Relaxed structures from a DFT study of CNH2 adsorbed on Si-terminated TaSi2(10-12)

They can include metastable forms and reference structures, such as a clean host or a free molecule. Learned potentials proposed many of the starting structures, and made any amorphous part.

A slab (CH2NSi60Ta27), relaxed in rev-vdW-DF2 with the first 45 atoms held:
91
Lattice="14.3049 0 0 -4.6427 10.6756 0 0 0 22.5" pbc="T T F"
Si 10.787 1.638 6
Si 6.519 2.264 6.038
Si -0.298 5.197 6
Si 9.74 5.822 6.038
Si 2.923 8.755 6
Si -1.344 9.381 6.038
Si 13.721 0.529 6.488
Si 2.636 4.087 6.488
Si 5.857 7.646 6.488
Ta 8.317 0.564 6.88
Si 4.068 1.101 6.86
Ta 11.538 4.123 6.88
Si 7.289 4.66 6.86
Ta 0.454 7.681 6.88
Si 10.509 8.218 6.86
Ta 0.257 3.004 7.31
Ta 3.478 6.563 7.31
Ta 6.698 10.121 7.31
Ta 1.67 0.107 7.74
Ta 4.891 3.665 7.74
Ta 8.112 7.224 7.74
Si 9.069 3.049 7.759
Si -2.015 6.607 7.759
Si 1.205 10.166 7.759
Si 12.182 1.921 8.132
Si 1.098 5.48 8.132
Si 4.319 9.038 8.132
Si 6.761 2.045 8.581
Si 2.493 2.671 8.62
Si 9.981 5.604 8.581
Si 5.714 6.229 8.62
Si -1.103 9.162 8.581
Si 8.935 9.788 8.62
Si 9.695 0.936 9.069
Si -1.389 4.494 9.069
Si 1.831 8.053 9.069
Si 0.042 1.508 9.442
Si 3.263 5.067 9.442
Si 6.483 8.625 9.442
Ta 4.291 0.971 9.461
Ta 7.512 4.53 9.461
Ta 10.733 8.088 9.461
Ta 10.536 3.411 9.891
Ta -0.548 6.97 9.891
Ta 2.672 10.528 9.891
Ta 11.956 0.513 10.309
Si 5.042 3.434 10.307
Ta 0.865 4.07 10.303
Si 8.299 7.011 10.343
Ta 4.08 7.633 10.293
Si -2.826 10.559 10.31
Si 8.176 2.325 10.691
Si 11.393 5.882 10.72
Si 0.315 9.445 10.682
Si 12.782 3.069 11.182
Si 5.903 5.997 11.186
Si 1.695 6.631 11.156
Si 4.916 10.207 11.173
Si 2.7 2.463 11.266
Si 9.154 9.539 11.26
Si 5.641 1.358 11.712
Si 8.844 4.914 11.721
Si -2.212 8.478 11.708
Ta 0.29 1.397 12.021
Ta 3.507 4.965 12.02
Ta 6.705 8.519 12.026
Si 10.41 1.913 12.22
Si -0.71 5.5 12.187
Si 2.553 9.049 12.199
Ta 3.312 0.233 12.39
Ta 6.531 3.781 12.381
Ta 9.788 7.313 12.534
Ta 7.908 0.909 12.832
Ta 0.092 8.062 12.826
Si 1.097 3.854 12.945
Ta 11.105 4.478 12.883
Si 4.338 7.379 12.927
Si 12.229 0.221 12.961
Si 4.154 2.664 13.248
Si 7.181 6.245 13.216
Si -3.738 9.81 13.261
Si 12.719 2.569 13.592
Si 8.838 3.271 13.601
Si 1.764 6.269 13.56
Si 4.871 9.748 13.579
Si 1.007 10.442 13.611
Si -1.981 7.023 13.78
C 10.813 6.124 14.21
N 9.695 6.723 14.823
H 8.973 6.074 15.16
H 9.843 7.511 15.461

A slab (CH2NSi60Ta27), relaxed in rev-vdW-DF2 with the first 45 atoms held:
91
Lattice="14.3049 0 0 -4.6427 10.6756 0 0 0 22.5" pbc="T T F"
Si 10.787 1.638 6
Si 6.519 2.264 6.038
Si -0.298 5.197 6
Si 9.74 5.822 6.038
Si 2.923 8.755 6
Si -1.344 9.381 6.038
Si 13.721 0.529 6.488
Si 2.636 4.087 6.488
Si 5.857 7.646 6.488
Ta 8.317 0.564 6.88
Si 4.068 1.101 6.86
Ta 11.538 4.123 6.88
Si 7.289 4.66 6.86
Ta 0.454 7.681 6.88
Si 10.509 8.218 6.86
Ta 0.257 3.004 7.31
Ta 3.478 6.563 7.31
Ta 6.698 10.121 7.31
Ta 1.67 0.107 7.74
Ta 4.891 3.665 7.74
Ta 8.112 7.224 7.74
Si 9.069 3.049 7.759
Si -2.015 6.607 7.759
Si 1.205 10.166 7.759
Si 12.182 1.921 8.132
Si 1.098 5.48 8.132
Si 4.319 9.038 8.132
Si 6.761 2.045 8.581
Si 2.493 2.671 8.62
Si 9.981 5.604 8.581
Si 5.714 6.229 8.62
Si -1.103 9.162 8.581
Si 8.935 9.788 8.62
Si 9.695 0.936 9.069
Si -1.389 4.494 9.069
Si 1.831 8.053 9.069
Si 0.042 1.508 9.442
Si 3.263 5.067 9.442
Si 6.483 8.625 9.442
Ta 4.291 0.971 9.461
Ta 7.512 4.53 9.461
Ta 10.733 8.088 9.461
Ta 10.536 3.411 9.891
Ta -0.548 6.97 9.891
Ta 2.672 10.528 9.891
Ta 11.952 0.511 10.305
Si 5.036 3.435 10.302
Ta 0.862 4.069 10.296
Si 8.284 7.006 10.345
Ta 4.083 7.623 10.318
Si -2.816 10.558 10.309
Si 8.188 2.317 10.686
Si 11.401 5.878 10.693
Si 0.319 9.44 10.697
Si 2.702 2.454 11.243
Si 12.765 3.08 11.163
Si 5.953 5.998 11.171
Si 1.697 6.633 11.166
Si 9.175 9.592 11.239
Si 4.925 10.183 11.172
Si 5.65 1.337 11.71
Si 8.864 4.898 11.714
Si -2.208 8.458 11.717
Ta 0.291 1.431 12.015
Ta 3.494 4.944 12.026
Ta 6.775 8.49 12.092
Si 10.398 1.925 12.221
Si -0.678 5.475 12.203
Si 2.536 9.042 12.18
Ta 3.337 0.228 12.378
Ta 6.538 3.731 12.357
Ta 9.751 7.373 12.482
Ta 7.923 0.898 12.822
Ta 11.123 4.494 12.846
Ta 0.055 8.03 12.846
Si 12.206 0.29 12.947
Si 1.125 3.844 12.937
Si 4.406 7.323 12.989
Si 4.132 2.64 13.235
Si -3.619 9.866 13.191
Si 6.592 6.021 13.493
Si 12.787 2.676 13.569
Si 8.864 3.306 13.622
Si 1.731 6.241 13.567
Si -2.171 6.852 13.634
C 7.818 7.394 13.641
Si 4.851 9.7 13.589
Si 1.02 10.419 13.617
N 8.823 7.611 14.6
H 8.917 8.552 14.994
H 9.004 6.874 15.288

A slab (CH2NSi60Ta27), relaxed in rev-vdW-DF2 with the first 45 atoms held:
91
Lattice="14.3049 0 0 -4.6427 10.6756 0 0 0 22.5" pbc="T T F"
Si 10.787 1.638 6
Si 6.519 2.264 6.038
Si -0.298 5.197 6
Si 9.74 5.822 6.038
Si 2.923 8.755 6
Si -1.344 9.381 6.038
Si 13.721 0.529 6.488
Si 2.636 4.087 6.488
Si 5.857 7.646 6.488
Ta 8.317 0.564 6.88
Si 4.068 1.101 6.86
Ta 11.538 4.123 6.88
Si 7.289 4.66 6.86
Ta 0.454 7.681 6.88
Si 10.509 8.218 6.86
Ta 0.257 3.004 7.31
Ta 3.478 6.563 7.31
Ta 6.698 10.121 7.31
Ta 1.67 0.107 7.74
Ta 4.891 3.665 7.74
Ta 8.112 7.224 7.74
Si 9.069 3.049 7.759
Si -2.015 6.607 7.759
Si 1.205 10.166 7.759
Si 12.182 1.921 8.132
Si 1.098 5.48 8.132
Si 4.319 9.038 8.132
Si 6.761 2.045 8.581
Si 2.493 2.671 8.62
Si 9.981 5.604 8.581
Si 5.714 6.229 8.62
Si -1.103 9.162 8.581
Si 8.935 9.788 8.62
Si 9.695 0.936 9.069
Si -1.389 4.494 9.069
Si 1.831 8.053 9.069
Si 0.042 1.508 9.442
Si 3.263 5.067 9.442
Si 6.483 8.625 9.442
Ta 4.291 0.971 9.461
Ta 7.512 4.53 9.461
Ta 10.733 8.088 9.461
Ta 10.536 3.411 9.891
Ta -0.548 6.97 9.891
Ta 2.672 10.528 9.891
Ta 11.95 0.52 10.304
Si 5.045 3.44 10.303
Ta 0.863 4.074 10.306
Si 8.276 7.002 10.318
Ta 4.089 7.629 10.3
Si -2.817 10.56 10.31
Si 8.169 2.321 10.685
Si 11.394 5.875 10.731
Si 0.317 9.442 10.68
Si 12.771 3.08 11.177
Si 5.924 6.014 11.244
Si 1.702 6.635 11.162
Si 9.152 9.572 11.231
Si 4.921 10.186 11.161
Si 2.704 2.461 11.255
Si 5.636 1.361 11.71
Si 8.85 4.914 11.705
Si -2.217 8.476 11.72
Ta 0.289 1.413 12.025
Ta 3.514 4.963 12.023
Ta 6.74 8.521 12.023
Si 10.409 1.88 12.182
Si -0.677 5.49 12.178
Si 2.563 9.034 12.196
Ta 3.322 0.23 12.393
Ta 6.534 3.782 12.38
Ta 9.759 7.335 12.489
Ta 7.902 0.881 12.819
Ta 0.102 8.06 12.825
Si 12.223 0.248 12.948
Si 1.126 3.85 12.946
Ta 11.09 4.475 12.924
Si 4.362 7.373 12.942
Si 7.338 6.226 13.245
Si -3.738 9.839 13.235
Si 4.134 2.668 13.251
Si 8.819 3.187 13.517
Si 12.792 2.651 13.565
Si 1.744 6.238 13.571
Si 4.89 9.743 13.571
Si 1.013 10.434 13.605
Si -1.977 7.034 13.741
C 10.709 6.369 14.162
N 10.474 5.293 15.032
H 9.5 5.144 15.316
H 11.134 5.124 15.796

A slab (CH2NSi60Ta27), relaxed in rev-vdW-DF2 with the first 45 atoms held:
91
Lattice="14.3049 0 0 -4.6427 10.6756 0 0 0 22.5" pbc="T T F"
Si 10.787 1.638 6
Si 6.519 2.264 6.038
Si -0.298 5.197 6
Si 9.74 5.822 6.038
Si 2.923 8.755 6
Si -1.344 9.381 6.038
Si 13.721 0.529 6.488
Si 2.636 4.087 6.488
Si 5.857 7.646 6.488
Ta 8.317 0.564 6.88
Si 4.068 1.101 6.86
Ta 11.538 4.123 6.88
Si 7.289 4.66 6.86
Ta 0.454 7.681 6.88
Si 10.509 8.218 6.86
Ta 0.257 3.004 7.31
Ta 3.478 6.563 7.31
Ta 6.698 10.121 7.31
Ta 1.67 0.107 7.74
Ta 4.891 3.665 7.74
Ta 8.112 7.224 7.74
Si 9.069 3.049 7.759
Si -2.015 6.607 7.759
Si 1.205 10.166 7.759
Si 12.182 1.921 8.132
Si 1.098 5.48 8.132
Si 4.319 9.038 8.132
Si 6.761 2.045 8.581
Si 2.493 2.671 8.62
Si 9.981 5.604 8.581
Si 5.714 6.229 8.62
Si -1.103 9.162 8.581
Si 8.935 9.788 8.62
Si 9.695 0.936 9.069
Si -1.389 4.494 9.069
Si 1.831 8.053 9.069
Si 0.042 1.508 9.442
Si 3.263 5.067 9.442
Si 6.483 8.625 9.442
Ta 4.291 0.971 9.461
Ta 7.512 4.53 9.461
Ta 10.733 8.088 9.461
Ta 10.536 3.411 9.891
Ta -0.548 6.97 9.891
Ta 2.672 10.528 9.891
Ta 11.938 0.516 10.307
Si 5.045 3.44 10.308
Ta 0.865 4.065 10.324
Si 8.27 7.003 10.307
Ta 4.087 7.633 10.3
Si -2.818 10.566 10.319
Si 8.178 2.323 10.694
Si 11.395 5.883 10.693
Si 0.319 9.439 10.691
Si 2.717 2.455 11.249
Si 12.769 3.1 11.186
Si 5.931 6.015 11.243
Si 1.692 6.639 11.167
Si 4.913 10.19 11.164
Si 9.143 9.585 11.269
Si 5.651 1.359 11.711
Si 8.863 4.919 11.713
Si -2.221 8.478 11.703
Ta 3.522 4.978 12.022
Ta 6.723 8.525 12.034
Ta 0.27 1.425 12.069
Si 10.368 1.932 12.168
Si -0.727 5.511 12.215
Si 2.536 9.064 12.195
Ta 3.34 0.216 12.385
Ta 6.543 3.784 12.385
Ta 9.765 7.347 12.377
Ta 7.914 0.917 12.838
Ta 11.122 4.478 12.841
Ta 0.046 8.056 12.845
Si 1.199 4.131 12.946
Si 4.347 7.437 12.93
Si 12.202 0.27 12.958
Si 4.182 2.667 13.241
Si 7.362 6.223 13.238
Si -3.703 9.762 13.259
Si 12.684 2.592 13.605
Si 8.86 3.313 13.623
Si 1.948 6.515 13.598
Si -2.227 6.9 13.636
Si 4.946 9.823 13.578
Si 1.001 10.449 13.628
C 0.701 2.572 13.852
N 0.985 2.319 15.149
H 0.878 1.377 15.524
H 1.372 3.021 15.775

A slab (CH2NSi60Ta27), relaxed in rev-vdW-DF2 with the first 45 atoms held:
91
Lattice="14.3049 0 0 -4.6427 10.6756 0 0 0 22.5" pbc="T T F"
Si 10.787 1.638 6
Si 6.519 2.264 6.038
Si -0.298 5.197 6
Si 9.74 5.822 6.038
Si 2.923 8.755 6
Si -1.344 9.381 6.038
Si 13.721 0.529 6.488
Si 2.636 4.087 6.488
Si 5.857 7.646 6.488
Ta 8.317 0.564 6.88
Si 4.068 1.101 6.86
Ta 11.538 4.123 6.88
Si 7.289 4.66 6.86
Ta 0.454 7.681 6.88
Si 10.509 8.218 6.86
Ta 0.257 3.004 7.31
Ta 3.478 6.563 7.31
Ta 6.698 10.121 7.31
Ta 1.67 0.107 7.74
Ta 4.891 3.665 7.74
Ta 8.112 7.224 7.74
Si 9.069 3.049 7.759
Si -2.015 6.607 7.759
Si 1.205 10.166 7.759
Si 12.182 1.921 8.132
Si 1.098 5.48 8.132
Si 4.319 9.038 8.132
Si 6.761 2.045 8.581
Si 2.493 2.671 8.62
Si 9.981 5.604 8.581
Si 5.714 6.229 8.62
Si -1.103 9.162 8.581
Si 8.935 9.788 8.62
Si 9.695 0.936 9.069
Si -1.389 4.494 9.069
Si 1.831 8.053 9.069
Si 0.042 1.508 9.442
Si 3.263 5.067 9.442
Si 6.483 8.625 9.442
Ta 4.291 0.971 9.461
Ta 7.512 4.53 9.461
Ta 10.733 8.088 9.461
Ta 10.536 3.411 9.891
Ta -0.548 6.97 9.891
Ta 2.672 10.528 9.891
Ta 11.942 0.519 10.299
Si 5.047 3.45 10.306
Ta 0.873 4.071 10.309
Si 8.266 6.998 10.311
Ta 4.081 7.629 10.297
Si -2.817 10.567 10.307
Si 8.183 2.318 10.687
Si 11.406 5.884 10.694
Si 0.316 9.433 10.699
Si 12.775 3.092 11.176
Si 1.688 6.634 11.17
Si 9.122 9.552 11.208
Si 4.916 10.203 11.176
Si 2.694 2.449 11.318
Si 5.919 6.022 11.258
Si 5.685 1.335 11.648
Si 8.885 4.92 11.706
Si -2.224 8.467 11.726
Ta 0.266 1.406 12.02
Ta 3.495 4.969 12.032
Ta 6.728 8.524 12.024
Si 10.406 1.919 12.207
Si -0.692 5.489 12.226
Si 2.555 9.027 12.179
Ta 3.299 0.186 12.445
Ta 6.574 3.788 12.351
Ta 9.771 7.333 12.382
Ta 7.914 0.906 12.838
Ta 11.136 4.478 12.839
Si 12.197 0.253 12.942
Si 4.355 7.374 12.928
Ta 0.059 8.075 12.855
Si 1.097 3.831 12.959
Si 7.386 6.221 13.236
Si -3.834 9.782 13.212
Si 4.321 2.801 13.283
Si 12.712 2.607 13.578
Si 8.871 3.298 13.608
Si 1.688 6.237 13.587
Si -2.195 6.879 13.64
Si 4.892 9.755 13.577
Si 0.968 10.554 13.763
C 4.252 1.211 14.247
N 3.046 0.648 14.72
H 2.274 1.273 14.974
H -1.528 10.502 15.328

A slab (CH2NSi60Ta27), relaxed in rev-vdW-DF2 with the first 45 atoms held:
91
Lattice="14.3049 0 0 -4.6427 10.6756 0 0 0 22.5" pbc="T T F"
Si 10.787 1.638 6
Si 6.519 2.264 6.038
Si -0.298 5.197 6
Si 9.74 5.822 6.038
Si 2.923 8.755 6
Si -1.344 9.381 6.038
Si 13.721 0.529 6.488
Si 2.636 4.087 6.488
Si 5.857 7.646 6.488
Ta 8.317 0.564 6.88
Si 4.068 1.101 6.86
Ta 11.538 4.123 6.88
Si 7.289 4.66 6.86
Ta 0.454 7.681 6.88
Si 10.509 8.218 6.86
Ta 0.257 3.004 7.31
Ta 3.478 6.563 7.31
Ta 6.698 10.121 7.31
Ta 1.67 0.107 7.74
Ta 4.891 3.665 7.74
Ta 8.112 7.224 7.74
Si 9.069 3.049 7.759
Si -2.015 6.607 7.759
Si 1.205 10.166 7.759
Si 12.182 1.921 8.132
Si 1.098 5.48 8.132
Si 4.319 9.038 8.132
Si 6.761 2.045 8.581
Si 2.493 2.671 8.62
Si 9.981 5.604 8.581
Si 5.714 6.229 8.62
Si -1.103 9.162 8.581
Si 8.935 9.788 8.62
Si 9.695 0.936 9.069
Si -1.389 4.494 9.069
Si 1.831 8.053 9.069
Si 0.042 1.508 9.442
Si 3.263 5.067 9.442
Si 6.483 8.625 9.442
Ta 4.291 0.971 9.461
Ta 7.512 4.53 9.461
Ta 10.733 8.088 9.461
Ta 10.536 3.411 9.891
Ta -0.548 6.97 9.891
Ta 2.672 10.528 9.891
Ta 11.946 0.51 10.296
Si 5.063 3.448 10.345
Ta 0.862 4.064 10.318
Si 8.269 6.999 10.309
Ta 4.088 7.628 10.305
Si -2.827 10.553 10.301
Si 8.18 2.32 10.693
Si 11.403 5.882 10.697
Si 0.325 9.434 10.686
Si 2.732 2.439 11.171
Si 12.781 3.074 11.166
Si 5.955 6.034 11.239
Si 1.704 6.623 11.172
Si 9.144 9.571 11.243
Si 4.902 10.196 11.163
Si 5.644 1.339 11.714
Si 8.875 4.9 11.719
Si -2.213 8.454 11.711
Ta 0.273 1.385 12.027
Ta 6.733 8.547 12.015
Ta 3.556 4.931 12.094
Si 10.408 1.916 12.203
Si -0.684 5.483 12.18
Si 2.535 9.041 12.22
Ta 3.317 0.172 12.356
Ta 9.778 7.345 12.378
Ta 6.532 3.813 12.481
Ta 7.903 0.934 12.845
Ta 11.14 4.471 12.845
Ta 0.061 8.014 12.822
Si 12.209 0.286 12.937
Si 4.343 7.408 12.946
Si 1.186 3.765 12.989
Si 7.463 6.306 13.195
Si -3.731 9.757 13.235
Si 3.369 2.462 13.493
Si 12.816 2.683 13.568
Si 8.914 3.292 13.634
C 4.596 3.833 13.641
Si 1.632 6.141 13.59
Si -2.2 6.861 13.617
Si 4.925 9.794 13.569
Si 1.002 10.422 13.622
N 5.606 4.036 14.6
H 5.706 4.973 15.002
H 5.783 3.294 15.282
